Relaxed surfaces of CaMnTeO6 (P312)

Miller indices refer to the conventional cell with roughly a = 5.1 Å, c = 5.1 Å. A slab's termination, or an adsorbate's site, needn't be the most stable one. Unless it was free, the lattice is the bulk crystal's, which may come from another functional.

A (0001) slab (8 Ca, 8 Mn, 48 O and 8 Te atoms), relaxed in r2SCAN+U with the first 22 atoms held:
72
Lattice="8.7483 0 0 0 10.1017 0 0 0 25.1338" pbc="T T F"
Ca 8.746 0.026 6.759
Ca 0.001 5.085 6.759
O 6.118 1.55 7.65
O 2.663 1.525 7.693
O 0 1.987 7.66
O 1.659 4.1 7.716
O 7.085 4.064 7.676
O 4.322 4.44 7.712
O 2.66 6.577 7.693
O 6.118 6.602 7.651
O 8.747 7.043 7.664
O 1.659 9.15 7.719
O 7.082 9.113 7.678
O 4.322 9.49 7.713
Te 5.787 0.007 8.738
Te 5.789 5.057 8.737
Mn 2.934 0.018 8.767
Te 1.493 2.522 8.821
Mn 7.263 2.509 8.766
Mn 2.935 5.068 8.766
Te 1.492 7.572 8.825
Mn 7.261 7.562 8.77
O 4.355 0.69 9.837
O 7.142 0.922 9.802
O 8.741 3.191 9.818
O 5.991 3.45 9.806
O 4.356 5.74 9.836
O 7.142 5.973 9.804
O 8.74 8.241 9.823
O 5.99 8.502 9.809
O 1.592 0.913 9.854
O 2.773 3.476 9.859
O 1.592 5.962 9.856
O 2.772 8.528 9.862
Ca 4.373 2.544 11.309
Ca 8.744 5.034 11.323
Ca 4.372 7.594 11.31
Ca 8.745 10.086 11.323
O 2.768 1.608 12.829
O 5.965 1.611 12.777
O 8.729 1.838 12.796
O 1.613 4.131 12.825
O 7.145 4.096 12.769
O 4.365 4.389 12.809
O 2.766 6.659 12.828
O 5.97 6.661 12.772
O 8.728 6.889 12.794
O 7.142 9.148 12.77
O 1.612 9.179 12.823
O 4.363 9.439 12.813
Te 5.865 0.003 13.811
Te 5.868 5.055 13.807
Mn 2.886 0.019 13.862
Te 1.413 2.524 13.894
Mn 7.307 2.507 13.865
Mn 2.887 5.071 13.862
Te 1.411 7.572 13.893
Mn 7.306 7.557 13.864
O 7.036 0.997 14.938
O 8.695 3.14 14.92
O 6.03 3.475 14.912
O 7.039 6.048 14.936
O 8.693 8.188 14.918
O 6.028 8.522 14.913
O 4.372 0.537 14.971
O 1.745 0.98 14.98
O 2.707 3.52 14.953
O 4.375 5.59 14.967
O 1.745 6.03 14.981
O 2.703 8.569 14.955
Ca 4.367 2.499 15.87
Ca 4.362 7.547 15.875
